Relaxed structures from a DFT study of anatase TiO2 with 1 La for Ti and 1 Sb for Ti in 8 formula units; lowest arrangement found, stress-free

They can include metastable forms, forms that only their symmetry keeps from distorting, and reference structures, such as a clean host or a free molecule. Many lattices were held, and may come from another functional. Learned potentials proposed many of the starting structures, and made any amorphous part.

A crystal, started in the anatase structure (1 La, 16 O, 1 Sb and 6 Ti atoms), loosely relaxed in PBEsol with the lattice free:
24
Lattice="3.8313 3.7895 -0.0443 3.8198 -3.7779 0.0416 0.0033 0.1036 -10.4219" pbc="T T T"
Ti 3.812 0.182 -10.392
Ti 3.868 -3.601 -10.35
O 3.674 -1.723 -9.986
O 3.937 2.062 -10.038
O 3.918 0.193 -8.471
O 3.773 -3.586 -8.427
Ti 3.751 2.087 -8.05
Ti 3.739 -1.692 -8.008
O 5.76 -1.636 -7.666
O 1.94 -1.418 -7.53
O 3.996 1.64 -6.158
O 3.687 -2.183 -6.093
Ti 5.761 1.887 -5.587
La 1.933 1.802 -5.277
O 1.934 -0.448 -4.452
O 5.734 0.336 -4.428
O 1.93 1.869 -2.924
Ti 1.913 -0.12 -2.393
Sb 5.737 -0.005 -2.434
O 5.715 1.929 -2.284
O 3.837 -3.724 -1.963
O 3.805 0.021 -2.006
O 5.734 -0.112 -0.421
O 1.911 0.187 -0.41

A crystal, started in the anatase structure (1 La, 16 O, 1 Sb and 6 Ti atoms), relaxed in PBEsol with the lattice free:
24
Lattice="3.7796 3.8645 -0.0371 3.7805 -3.8653 0.0121 0.0315 0.0616 -10.4321" pbc="T T T"
Ti 0.106 0.018 -10.314
Ti 3.799 -0.013 -10.324
O 3.909 -1.883 -10.036
O 3.699 1.988 -10.041
O 3.813 0.049 -8.435
O 0.05 0.061 -8.419
O 5.682 1.985 -8.162
Ti 3.749 1.992 -8.1
Ti 3.619 -1.878 -8.048
O 1.962 1.99 -7.621
O 3.396 -1.882 -5.992
O 4.201 1.981 -6.031
La 1.911 1.913 -5.339
Ti 1.901 -1.889 -4.933
O 5.69 0.143 -4.4
O 1.907 -0.103 -4.322
O 1.887 -1.886 -2.831
O 5.68 -1.912 -2.745
Ti 1.901 0.094 -2.414
Sb 5.68 0.057 -2.4
O 3.76 0.014 -1.964
O 0.04 0.023 -1.948
O 1.906 -0.102 -0.394
O 5.682 0.065 -0.399

A crystal, started in the anatase structure (1 La, 16 O, 1 Sb and 6 Ti atoms), relaxed in r2SCAN+rVV10 with the lattice free:
24
Lattice="3.7808 3.8608 -0.0393 3.7812 -3.8611 0.012 0.0347 0.0645 -10.4329" pbc="T T T"
Ti 0.111 0.039 -10.321
Ti 3.809 0.008 -10.332
O 3.693 1.991 -10.051
O 3.925 -1.875 -10.043
O 0.051 0.069 -8.424
O 3.817 0.058 -8.441
O 1.903 -1.864 -8.147
Ti 3.617 -1.868 -8.052
Ti 3.751 1.998 -8.107
O 1.963 2 -7.634
O 3.387 -1.884 -5.997
O 4.212 1.975 -6.035
La 1.911 1.906 -5.339
Ti 1.901 -1.894 -4.925
O 5.696 0.138 -4.385
O 1.91 -0.113 -4.316
O 1.884 -1.897 -2.802
O 1.904 1.95 -2.735
Sb 5.683 0.047 -2.395
Ti 1.904 0.079 -2.405
O 0.035 0.023 -1.959
O 3.77 0.009 -1.977
O 1.909 -0.107 -0.391
O 5.685 0.08 -0.402

A crystal, started in the anatase structure (1 La, 16 O, 1 Sb and 6 Ti atoms), relaxed in LDA with the lattice free:
24
Lattice="3.7437 3.8306 -0.0413 3.7434 -3.8303 0.0156 0.0323 0.0719 -10.3625" pbc="T T T"
Ti 3.761 0.042 -10.253
Ti 0.101 0.061 -10.241
O 3.879 -1.852 -9.964
O 3.663 1.98 -9.98
O 3.79 0.072 -8.373
O 3.778 -3.751 -8.343
O 1.885 -1.817 -8.07
Ti 3.611 -1.838 -7.997
Ti 3.733 1.994 -8.042
O 1.927 1.987 -7.578
O 3.36 -1.867 -5.957
O 4.16 1.962 -6.007
La 1.891 1.882 -5.31
Ti 5.626 1.948 -4.941
O 5.629 0.133 -4.372
O 1.882 -0.114 -4.291
O 1.872 -1.879 -2.808
O 1.881 1.924 -2.744
Sb 5.624 0.042 -2.385
Ti 1.881 0.073 -2.395
O 0.04 0.012 -1.931
O 3.724 0.008 -1.947
O 1.887 -0.102 -0.389
O 5.628 0.074 -0.394
